Relaxed structures: Fm-3m CaS(100) on F-43m BeTe(100)

2 cells of CaS(100) on 2 of BeTe(100), with [010] along [001]; the film is strained by −0.7% and −0.7% in the plane and +0.5% along its normal. The learned potential PET-MAD placed the film on the substrate, for up to three pairs of terminations. DFT then relaxed up to 6 Å on each side of the interface, with the rest of the substrate held and the rest of the film rigid, and the same atoms of each slab alone.

The interface (14 Be, 14 Ca, 14 S and 14 Te atoms), relaxed in r2SCAN+rVV10:
56
Lattice="3.9915 3.9915 0 -3.9915 3.9915 0 0 0 50.4" pbc="T T F"
Te -1.991 3.789 6.597
Te 1.998 4.192 6.599
Be -1.915 5.987 6.842
Be 0.003 0.01 8.062
Be 0.004 3.984 8.064
Te 0.015 1.995 9.52
Te -0.015 5.99 9.511
Be -1.996 1.996 10.917
Be 1.996 1.996 10.917
Te -1.996 3.992 12.328
Te 1.996 3.992 12.328
Be 0 0 13.74
Be 0 3.991 13.74
Te 0 1.996 15.151
Te 0 5.987 15.151
Be -1.996 1.996 16.562
Be 1.996 1.996 16.562
Te -1.996 3.992 17.973
Te 1.996 3.992 17.973
Be 0 4.002 19.378
Be 0 7.972 19.375
Te -0.001 1.992 20.761
Te 0 5.991 20.805
Be -1.954 2.014 22.187
Be 1.953 2.014 22.187
Te -2.071 3.987 23.614
Te 2.069 3.987 23.614
Be -0.001 4.517 24.588
S -0.001 5.256 26.536
Ca -2.053 3.313 26.695
Ca 2.051 3.313 26.695
S -0.001 1.377 26.819
Ca -0.001 1.323 29.543
S -2.015 3.303 29.546
S 2.013 3.303 29.546
Ca -0.001 5.279 29.56
S -0.001 1.308 32.39
Ca -1.997 3.303 32.39
Ca 1.995 3.303 32.39
S -0.001 5.299 32.39
Ca -0.001 1.308 35.246
S -1.997 3.303 35.246
S 1.995 3.303 35.246
Ca -0.001 5.299 35.246
S -0.001 1.308 38.102
Ca -1.997 3.303 38.102
Ca 1.995 3.303 38.102
S -0.001 5.299 38.102
S -1.996 3.303 40.93
S 1.995 3.303 40.93
Ca 0 1.306 40.965
Ca 0 5.298 40.965
Ca -1.994 3.301 43.731
Ca 1.998 3.3 43.731
S 0.002 1.306 43.812
S 0.002 5.297 43.812

The strained slab of Fm-3m CaS(100) alone (14 Ca and 14 S atoms), relaxed in r2SCAN+rVV10:
28
Lattice="3.9915 3.9915 0 -3.9915 3.9915 0 0 0 30.24" pbc="T T F"
S 0.001 1.303 6.551
Ca -1.995 3.299 6.645
Ca 1.997 3.299 6.645
S 0.001 5.295 6.551
Ca 0 1.304 9.408
S -1.996 3.3 9.429
S 1.996 3.3 9.429
Ca 0 5.296 9.408
S 0 1.306 12.264
Ca -1.996 3.301 12.264
Ca 1.996 3.301 12.264
S 0 5.297 12.264
Ca 0 1.306 15.12
S -1.996 3.301 15.12
S 1.996 3.301 15.12
Ca 0 5.297 15.12
S 0 1.306 17.976
Ca -1.996 3.301 17.976
Ca 1.996 3.301 17.976
S 0 5.297 17.976
Ca 0.002 1.304 20.839
S -1.995 3.3 20.804
S 1.996 3.3 20.804
Ca 0.002 5.296 20.839
Ca -1.992 3.298 23.605
Ca 1.999 3.298 23.605
S 0.003 1.303 23.686
S 0.003 5.295 23.686

The interface (14 Be, 14 Ca, 14 S and 14 Te atoms), relaxed in r2SCAN+rVV10:
56
Lattice="3.9915 3.9915 0 -3.9915 3.9915 0 0 0 53.76" pbc="T T F"
Te -1.99 3.984 6.756
Be -3.439 3.992 8.514
Be -0.546 3.994 8.521
Te 0 1.996 9.766
Te 0.002 5.991 9.768
Be 1.996 2.022 11.191
Be 1.996 5.963 11.191
Te -1.996 3.992 12.594
Te 1.996 3.992 12.594
Be 0 0 14.005
Be 0 3.991 14.005
Te 0 1.996 15.416
Te 0 5.987 15.416
Be -1.996 1.996 16.827
Be 1.996 1.996 16.827
Te -1.996 3.992 18.239
Te 1.996 3.992 18.239
Be 0 0 19.65
Be 0 3.991 19.65
Te 0.001 5.987 21.044
Te 0.001 1.996 21.064
Be -1.97 5.987 22.454
Be 1.972 5.988 22.454
Te -1.994 3.991 23.883
Te 1.997 3.992 23.883
Be 0.002 0.524 25.137
Be 0.002 3.465 25.137
Te 0.009 1.993 26.888
S -3.97 3.99 29.914
S 0.021 4.032 29.91
Ca -1.968 2.017 29.964
Ca 2.01 2.016 29.965
S -1.97 2.015 32.765
S 2.013 2.015 32.765
Ca -3.97 4.007 32.751
Ca 0.022 4.014 32.75
Ca -1.974 2.015 35.601
S -3.97 4.011 35.601
S 0.022 4.011 35.601
Ca -1.974 6.006 35.601
S -1.974 2.015 38.457
Ca -3.97 4.011 38.457
Ca 0.022 4.011 38.457
S -1.974 6.006 38.457
Ca -1.974 2.015 41.314
S -3.97 4.011 41.314
S 0.022 4.011 41.314
Ca -1.974 6.006 41.314
S -1.973 2.014 44.142
S -1.973 6.005 44.142
Ca -3.968 4.009 44.177
Ca 0.024 4.009 44.177
Ca -1.97 2.012 46.943
Ca -1.97 6.003 46.943
S -3.966 4.009 47.024
S 0.025 4.009 47.024
